Relaxed structures: amorphous Ge40S48Se12

A learned potential made each cell by melting and quenching, and DFT then relaxed it at 0 K.

A cell of the glass, with its volume free (Ge40S48Se12), relaxed in r2SCAN+rVV10:
100
Lattice="13.8007 0 0 0 13.8007 0 0 0 13.8007" pbc="T T T"
S 13.08 8.771 0.072
Ge 5.916 12.126 0.236
S 11.748 2.678 0.317
S 11.418 6.221 0.658
Ge 9.779 7.958 0.736
S 8.376 4.305 0.925
S 8.072 12.302 0.871
Ge 8.404 0.707 0.973
Ge 5.366 5.953 1.058
Ge 7.849 6.483 1.459
Se 3.823 7.813 1.517
Ge 1.585 1.503 1.639
S 3.878 2.151 1.694
Ge 10.671 1.372 1.772
Ge 0.765 10.89 2.148
S 4.601 11.941 2.053
S 12.087 13.447 2.084
Ge 2.293 12.952 2.289
S 1.637 5.012 2.416
S 7.044 1.466 2.61
S 10.509 9.092 2.552
S 6.905 9.523 2.616
Ge 3.539 3.907 2.966
S 5.272 5.197 3.256
S 10.387 2.515 3.694
S 8.271 6.471 3.69
Ge 8.656 8.653 3.703
S 1.862 9.735 3.842
Ge 6.399 11.435 3.793
Ge 8.588 1.331 4.238
Ge 11.514 13.004 4.214
S 9.274 12.996 4.324
Ge 0.84 5.327 4.445
S 2.586 13.277 4.551
Ge 4.771 0.608 4.848
S 3.155 2.588 4.812
S 13.079 6.91 4.768
S 12.142 10.936 4.802
S 13.36 3.578 4.969
S 5.075 9.811 5.306
Ge 2.023 11.25 5.461
S 12.741 0.285 5.736
Ge 12.211 5.209 5.942
Se 8.902 9.539 5.865
S 10.052 5.018 5.985
S 2.389 5.8 5.992
Se 7.494 2.372 6.116
Ge 13.569 12.036 6.193
Se 6.193 6.633 6.563
Ge 6.74 8.876 6.573
Ge 2.892 3.77 6.705
Ge 3.774 10.547 7.087
S 4.633 0.209 7.159
S 8.05 12.691 7.383
Ge 6.753 0.669 7.69
S 1.317 2.542 7.708
S 4.802 3.831 7.818
Se 2.947 8.426 7.912
Ge 10.067 4.194 8.174
Se 12.565 5.441 8.371
S 0.213 11.777 8.384
S 6.69 9.511 8.724
S 8.796 6.158 8.817
S 10.585 10.733 8.935
Ge 5.194 11.603 8.906
Ge 6.279 7.002 9.035
Ge 0.587 4.03 9.189
Ge 9.337 12.562 9.204
Se 11.07 0.329 9.612
S 6.896 1.689 9.7
S 2.22 5.453 9.661
Ge 12.245 12.045 9.706
Ge 3.955 3.996 9.902
Ge 2.751 9.22 10.108
S 3.467 11.267 10.437
S 0.529 8.951 10.47
S 3.334 1.963 10.568
Ge 9.405 6.273 10.93
S 13.627 3.015 10.997
Se 5.7 4.85 11.124
Se 11.14 7.898 11.065
Se 8.037 12.03 11.093
Ge 7.031 0.313 11.503
S 10.197 4.276 11.499
S 3.662 7.771 11.576
S 12.747 11.874 11.906
S 7.808 7.299 12.028
Ge 1.807 2.611 12.078
Ge 9.316 9.151 12.356
Ge 0.219 10.061 12.353
Ge 12.928 6.8 12.593
S 5.145 13.76 12.704
S 8.27 1.686 12.765
Se 5.989 10.067 12.881
S 2.537 4.421 13.103
S 1.414 0.782 13.217
Ge 4.837 3.808 13.33
Ge 3.881 9.065 13.373
Se 2.204 10.861 13.571
Ge 10.327 4.379 13.734

A cell of the glass, with its volume free (Ge40S48Se12), relaxed in r2SCAN+rVV10:
100
Lattice="13.8044 0 0 0 13.8044 0 0 0 13.8044" pbc="T T T"
Ge 0.297 7.162 0.006
S 2.703 12.749 0.037
Ge 7.038 5.655 0.105
Ge 12.485 0.788 0.332
Ge 6.673 1.814 0.27
Ge 9.793 7.712 0.293
Ge 0.051 9.648 0.308
S 9.277 12.715 0.261
S 5.423 4.187 0.404
Ge 3.543 10.676 0.381
Ge 2.705 6.467 0.582
Ge 10.495 10.992 0.724
S 1.629 4.266 0.764
S 8.791 2.202 1.292
Se 5.589 10.562 1.426
Ge 6.034 13.072 1.391
S 0.648 0.957 1.563
Ge 13.326 4.392 1.566
S 1.954 9.668 1.581
S 12.78 6.514 1.747
Se 12.653 11.229 1.686
S 9.154 9.511 1.801
Se 8.401 5.902 2.052
S 4.211 13.748 2.679
Ge 8.358 1.385 3.294
S 7.517 13.089 3.336
Ge 13.608 1.529 3.497
S 12.792 3.617 3.57
S 4.856 6.049 3.571
S 6.447 2.595 3.883
Ge 7.016 6.425 3.93
S 7.07 8.679 4.026
S 12.007 0.071 4.069
S 10.48 7.451 4.185
Ge 9.495 9.571 4.224
Ge 5.478 0.14 4.532
S 3.794 9.863 4.474
S 1.677 1.502 4.765
Ge 10.135 0.958 5.022
S 0.745 11.705 5.062
S 1.997 6.629 5.336
Ge 4.154 6.128 5.71
Ge 5.6 9.313 5.684
Se 8.039 5.385 5.796
Ge 6.568 3.54 5.953
S 13.139 8.764 5.992
Ge 2.613 10.922 6.021
S 9.316 13.022 6.082
Ge 1.366 13.578 6.106
S 6.689 11.118 6.237
S 10.598 2.721 6.294
Ge 11.283 7.578 6.256
S 4.464 4.083 6.589
S 0.787 3.736 6.836
S 3.407 12.887 6.769
S 5.257 7.56 7.041
Ge 1.111 7.851 7.016
S 9.393 8.424 7.114
S 11.444 5.609 7.25
S 7.108 1.937 7.411
Se 13.699 0.179 7.927
Ge 10.746 12.737 7.932
Se 2.234 9.663 7.977
Ge 9.249 2.315 8.064
Ge 13.404 5.081 8.145
Ge 6.511 12.075 8.397
Ge 0.699 2.322 8.574
S 0.8 6.764 8.933
Ge 9.662 9.122 9.226
S 5.443 10.197 9.247
Se 8.942 11.404 9.206
S 9.988 0.717 9.343
Se 9.277 4.347 9.315
Se 11.969 9.083 9.641
S 2.612 2.419 9.674
Se 12.742 3.447 9.775
S 2.705 12.457 10.169
S 5.835 4.902 10.495
S 8.358 7.843 10.497
Ge 4.481 11.238 10.925
Ge 7.78 3.87 11.083
Ge 4.989 7.267 11.145
Ge 11.899 11.095 11.07
S 7.284 1.849 11.731
Se 13.711 0.409 11.804
Ge 2.124 2.096 11.912
S 0.389 10.449 11.938
S 3.113 5.997 12.04
S 13.275 6.141 11.962
Ge 1.493 12.446 12.019
Se 5.916 12.706 11.983
Ge 4.34 3.954 12.051
Ge 8.222 11.593 12.088
S 3.611 9.571 12.186
Ge 0.307 4.043 12.312
Ge 8.075 8.905 12.576
S 8.795 5.044 12.695
S 10.918 9.699 12.736
S 6.099 7.589 13.264
S 12.263 3.296 13.657

A cell of the glass, with its volume free (Ge40S48Se12), relaxed in r2SCAN+rVV10:
100
Lattice="13.7894 0 0 0 13.7894 0 0 0 13.7894" pbc="T T T"
S 6.075 5.038 0.381
Ge 3.7 8.131 0.414
S 1.855 3.652 0.495
Ge 9.202 9.127 0.7
Ge 6.392 13.305 0.748
S 1.763 9.164 0.823
S 4.384 12.484 1.121
Ge 11.308 4.01 1.341
Se 10.76 11.347 1.302
S 12.434 1.99 1.386
S 9.078 3.83 1.426
S 11.015 7.781 1.359
S 1.599 0.2 1.781
Ge 0.91 2.248 1.91
S 4.409 7.963 2.514
Se 7.607 13.69 2.765
Ge 2.415 8.839 2.932
Ge 8.96 11.77 2.897
Ge 11.207 0.546 3.039
S 4.759 1.802 2.958
Se 7.95 9.635 3.054
Se 11.851 5.217 3.308
S 13.087 13.029 3.412
S 1.13 3.019 3.995
S 7.772 6.636 3.973
S 2.111 10.78 4.056
S 1.157 7.5 4.238
S 4.314 5.028 4.332
Ge 3.475 0.321 4.54
Ge 5.291 3.058 4.661
Ge 12.879 3.598 4.705
S 12.385 9.715 4.749
Ge 9.221 8.202 4.842
S 5.146 12.361 4.812
S 7.541 3.163 4.883
S 9.855 12.316 4.92
Ge 12.125 11.884 5.011
Se 11.361 1.811 5.304
Ge 0.798 9.452 5.288
S 4.504 8.396 5.563
Ge 7.736 5.232 5.663
Ge 11.464 6.709 6.014
Ge 6.339 0.063 6.221
Ge 4.454 6.281 6.216
S 4.495 1.779 6.346
S 13.065 4.664 6.626
Ge 3.566 11.927 6.585
Ge 8.044 11.597 6.749
S 9.706 5.211 6.809
Se 7.921 9.001 6.882
S 12.883 12.387 7.028
Ge 12.739 0.825 7.175
Se 1.137 1.762 7.34
S 6.308 5.586 7.326
Ge 1.017 6.826 7.391
Ge 3.973 9.519 7.522
Se 1.35 9.443 7.556
S 3.048 5.811 7.858
Se 11.508 8.371 8.07
S 9.751 12.198 8.124
S 5.398 12.731 8.106
S 11.645 1.637 8.865
Ge 13.25 3.418 8.932
Ge 9.142 8.237 8.875
Ge 8.85 5.652 9.051
S 1.535 12.346 9.236
Ge 2.219 0.727 9.357
Ge 4.905 0.715 9.616
S 0.62 6.5 9.718
S 6.2 9.856 9.829
S 11.048 5.092 9.884
Ge 12.273 6.921 9.863
Ge 8.95 11.914 10.177
S 7.945 0.246 10.273
S 5.541 6.519 10.667
Se 2.637 9.281 10.884
Ge 8.261 9.61 10.901
Ge 2.65 11.687 11.049
Ge 4.934 8.661 11.139
Se 0.818 1.699 11.163
S 4.082 3.408 11.404
S 10.89 12.013 11.426
S 4.46 12.959 11.39
S 8.245 3.423 11.491
S 11.93 8.178 11.72
Ge 8.009 1.331 12.205
Ge 4.737 5.334 12.381
S 8.843 6.614 12.562
Ge 2.585 2.275 12.655
S 1.472 12.227 12.866
S 2.917 6.358 13.105
Ge 11.004 6.778 13.176
Se 7.49 11.641 13.221
Ge 9.727 12.486 13.224
Ge 8.119 4.65 13.345
S 12.139 4.854 13.264
S 5.476 9.066 13.264
S 9.753 0.884 13.538
S 6.174 1.447 13.479
Ge 2.93 13.735 13.656

A cell of the glass, with its volume free (Ge40S48Se12), relaxed in r2SCAN+rVV10:
100
Lattice="13.9647 0 0 0 13.9647 0 0 0 13.9647" pbc="T T T"
S 9.034 0.074 0.158
S 12.431 13.226 0.167
S 4.711 9.695 0.326
S 11.211 3.704 0.753
S 4.479 6.102 0.839
S 12.221 7.464 0.782
S 9.559 10.76 0.811
Se 1.363 11.515 0.824
S 7.968 5.012 1.043
Ge 7.771 12.242 1.065
S 1.925 1.701 1.41
S 0.548 5.12 1.679
Ge 12.264 5.44 1.742
S 4.426 12.988 2.474
Ge 0.802 3.156 2.684
Ge 3.106 0.73 3.044
S 12.839 2.323 3.281
S 7.929 0.551 3.489
S 11.394 5.872 3.687
S 11.022 12.88 3.692
S 4.736 2.06 3.818
Ge 5.802 0.096 3.915
Se 13.769 10.551 3.872
Se 8.169 10.742 4.147
S 4.753 9.775 4.425
S 1.605 0.182 4.642
Se 2.1 3.966 4.579
Ge 8.995 12.874 4.631
Ge 12.129 3.948 4.744
S 10.285 2.648 5.025
S 2.079 7.773 4.956
Ge 12.197 11.721 5.193
S 5.606 6.757 5.508
Ge 6.258 10.973 5.504
Ge 0.94 9.532 5.663
S 5.58 13.08 5.897
Ge 1.83 1.988 5.952
Se 6.866 3.477 6.024
Ge 4.067 8.341 6.063
Ge 0.127 4.874 6.154
Ge 9.151 3.631 6.644
S 2.381 10.984 6.642
S 12.979 13.326 6.578
S 11.189 10.412 6.684
S 9.77 5.779 6.763
S 9.161 13.481 6.771
S 3.575 1.404 7.163
Ge 5.886 5.313 7.166
Se 0.048 2.61 7.299
Se 6.788 10.36 7.719
Ge 13.613 9.236 7.803
Ge 1.1 12.732 7.889
S 3.823 4.946 7.991
Ge 11.49 12.248 8.23
Ge 3.524 9.572 8.339
Ge 7.872 12.463 8.415
S 1.577 8.04 8.547
Se 9.64 2.378 8.6
Ge 3.858 2.865 8.837
Se 13.106 5.54 8.857
Ge 9.064 6.057 8.857
S 6.846 6.118 9.056
Ge 12.15 7.751 9.204
Se 13.664 11.101 9.317
Ge 6.031 0.012 9.442
Se 9.861 8.252 9.36
S 5.886 2.292 9.519
S 3.898 13.08 9.473
Ge 0.987 1.11 9.893
Ge 9.898 4.119 10.205
Ge 9.443 13.412 10.332
S 12.769 1.781 10.546
S 2.338 2.981 10.458
Ge 1.111 6.724 10.451
Ge 12.31 3.907 10.626
S 6.232 10.557 11.063
S 4.243 7.554 11.203
S 13.157 8.238 11.242
S 2.571 10.555 11.401
S 7.269 13.913 11.393
S 10.241 11.596 11.481
Ge 3.152 12.723 11.555
S 8.864 3.207 11.965
S 1.292 13.902 12.04
S 5.653 4.326 12.177
S 10.153 6.396 12.199
Se 13.628 4.734 12.426
Ge 5.558 8.918 12.372
Ge 12.3 6.676 12.692
Ge 6.512 12.137 12.723
Ge 3.047 6.484 12.812
Ge 13.789 11.893 12.816
S 7.33 7.725 12.986
S 4.51 13.242 13.158
Ge 3.695 4.064 13.381
Ge 9.576 4.631 13.534
Ge 6.368 5.818 13.646
Ge 2.608 9.997 13.571
Ge 10.438 12.424 13.589
S 1.59 7.98 13.677

A cell of the glass, with its volume free (Ge40S48Se12), relaxed in r2SCAN+rVV10:
100
Lattice="13.7913 0 0 0 13.7913 0 0 0 13.7913" pbc="T T T"
S 12.21 11.025 0.076
Se 6.818 8.163 0.393
Ge 5.869 12.696 0.361
Ge 9.028 8.963 0.463
Ge 1.544 0.299 0.709
Se 3.331 5.953 1.143
S 6.864 4.591 1.316
S 7.057 0.528 1.403
S 1.639 2.522 1.406
Se 13.776 8.127 1.714
Ge 3.998 2.839 2.06
Se 12.08 2.105 2.245
S 5.689 11.346 2.17
S 10.704 5.524 2.263
Ge 6.728 6.641 2.298
S 0.865 12.732 2.333
Se 9.644 9.126 2.775
Ge 12.506 6.504 3.105
Ge 6.121 13.293 3.147
Ge 0.282 2.779 3.238
Ge 9.067 6.796 3.225
S 4.088 0.681 3.345
Ge 4.269 6.486 3.344
Ge 12.51 9.762 3.46
S 8.715 2.861 3.743
Se 0.468 5.052 3.903
S 2.927 8.174 3.898
Ge 2.077 13.521 4.031
Ge 10.709 1.971 4.171
Ge 3.663 4.204 4.447
Se 10.683 13.392 4.371
S 5.933 3.968 4.81
S 12.31 7.858 4.82
Se 5.869 9.515 4.764
S 1.024 1.524 4.94
S 6.827 13.695 5.191
S 9.015 6.324 5.439
Ge 0.317 10.776 5.541
S 2.465 11.957 5.485
Ge 9.186 4.088 5.568
Ge 8.87 12.888 5.789
S 11.291 3.291 5.872
Ge 3.751 8.924 5.978
S 9.016 10.69 5.994
S 2.544 4.666 6.748
Ge 6.9 10.273 6.673
S 0.849 8.952 6.852
Ge 6.045 3.664 6.98
S 13.119 11.9 7.285
S 4.791 1.815 7.44
S 8.214 3.304 7.406
Ge 3.9 6.508 7.409
S 9.134 0.03 7.814
S 6.04 11.933 7.944
S 6.646 8.497 7.98
Ge 2.973 2.881 8.13
S 1.261 1.42 8.283
S 5.713 5.405 8.279
Ge 0.325 10.326 8.548
Ge 9.425 6.887 8.898
Ge 7.928 12.396 9.023
Se 13.736 4.782 9.128
S 11.75 7.821 9.138
Se 2.6 10.858 9.172
S 2.851 7.21 9.407
S 9.123 10.582 9.505
Se 11.582 1.605 9.629
Ge 13.752 2.457 9.803
Ge 7.414 9.206 9.947
S 10.22 4.962 9.998
S 3.39 3.588 10.162
Ge 2.032 5.334 10.255
Ge 12.53 9.605 10.345
Ge 12.109 6.09 10.864
S 8.272 7.457 10.873
S 0 12.719 10.977
S 7.574 13.405 10.985
Ge 2.176 12.032 11.107
S 3.485 0.044 11.267
S 5.832 10.133 11.253
Ge 11.317 11.597 11.727
S 0.161 8.596 11.83
Ge 10.804 2.193 11.852
S 0.655 2.395 11.918
S 8.648 2.514 11.92
S 5.278 5.785 11.887
Ge 9.317 4.772 12.305
Ge 7.085 11.639 12.291
S 1.676 5.613 12.378
Ge 3.433 7.228 12.462
Ge 13.683 0.436 12.654
S 11.563 4.015 12.832
S 10.644 7.788 13.133
S 2.627 11.163 13.128
Se 11.392 0.348 13.287
S 9.055 11.025 13.255
Ge 3.581 13.218 13.418
Ge 12.563 8.885 13.542
S 4.489 2.574 13.599
Ge 5.097 4.733 13.756

A cell of the glass, with its volume free (Ge40S48Se12), relaxed in r2SCAN+rVV10:
100
Lattice="14.0154 0 0 0 14.0154 0 0 0 14.0154" pbc="T T T"
S 6.222 3.89 0.444
Ge 4.089 0.204 0.587
Ge 1.664 6.557 0.641
S 4.992 12.11 0.767
Ge 12.915 12.849 0.778
S 10.846 9.918 0.862
Ge 12.916 1.318 1.004
Ge 1.288 12.263 1.009
S 2.73 8.483 1.059
Ge 9.017 13.557 1.057
S 13.57 6.436 1.38
S 3.014 4.948 1.475
S 11.035 2.162 1.86
Ge 10.097 11.526 2.319
S 4.08 1.356 2.487
S 6.987 10.394 2.469
Se 7.289 0.273 2.643
S 12.226 12.353 2.892
Se 0.229 1.774 3.048
S 2.12 12.291 3.106
Ge 5.615 12.121 3.172
Ge 2.214 0.479 3.436
Ge 13.937 6.95 3.48
S 0.536 9.072 3.899
S 1.787 5.891 4.092
S 8.462 3.631 4.168
Se 4.185 8.897 4.293
Ge 12.284 0.436 4.414
S 9.997 10.607 4.414
Ge 7.893 9.974 4.457
Ge 7.91 1.515 4.606
S 5.136 5.441 4.748
S 12.198 6.419 4.741
S 7.856 7.781 4.814
Ge 2.135 7.931 4.985
Ge 5.729 7.505 5.431
Ge 6.692 4.047 5.515
S 2.69 0.866 5.567
S 5.957 1.929 5.625
S 13.574 13.024 5.719
S 9.315 0.3 5.809
S 6.642 11.192 5.863
Ge 0.703 0.626 6.635
Se 13.724 2.79 6.598
Ge 12.968 7.371 6.628
S 12.136 9.417 6.864
Se 1.352 7.419 7.139
S 5.563 7.889 7.625
Se 7.325 4.753 7.668
Ge 6.434 9.968 7.734
Ge 9.588 1.388 7.798
S 10.326 3.494 7.862
S 1.383 10.56 7.87
Ge 12.239 2.444 8.419
Se 12.496 5.923 8.372
S 8.556 10.073 8.378
S 11.395 0.37 8.6
S 4.362 2.343 8.694
Ge 13.435 9.642 8.723
S 1.186 0.36 8.77
Ge 6.518 2.911 8.903
S 5.057 11.267 8.879
Se 7.704 0.904 9.157
Ge 0.944 12.188 9.262
S 2.988 5.51 9.53
S 9.426 6.721 9.767
S 12.892 11.588 9.833
Ge 13.492 7.446 10.088
Ge 8.531 8.671 10.111
S 13.284 3.119 10.272
Ge 4.062 3.782 10.37
S 2.737 8.746 10.351
S 6.285 4.156 10.816
S 6.475 8.523 10.959
Ge 5.59 10.594 10.978
Se 2.523 12.48 11.009
Ge 11.151 7.423 11.224
Ge 2.877 6.782 11.387
S 10.068 9.544 11.525
Se 7.419 12.053 11.522
Ge 3.21 10.372 11.84
Ge 12.016 2.73 12.07
Se 3.051 3.002 12.33
S 10.88 0.844 12.39
Se 10.174 4.201 12.399
S 1.049 6.237 12.535
S 4.713 6.482 12.619
Ge 7.168 2.65 12.77
S 5.536 0.703 12.941
S 13.813 9.606 12.929
Ge 12.001 11.174 13.039
S 13.694 2.826 13.563
Ge 10.832 6.409 13.603
Ge 8.687 9.346 13.631
Ge 4.247 4.573 13.692
Ge 6.928 12.939 13.652
S 8.645 7.099 13.808
S 2.005 0.11 13.944
Ge 1.744 10.095 13.852
Ge 9.621 2.005 13.999
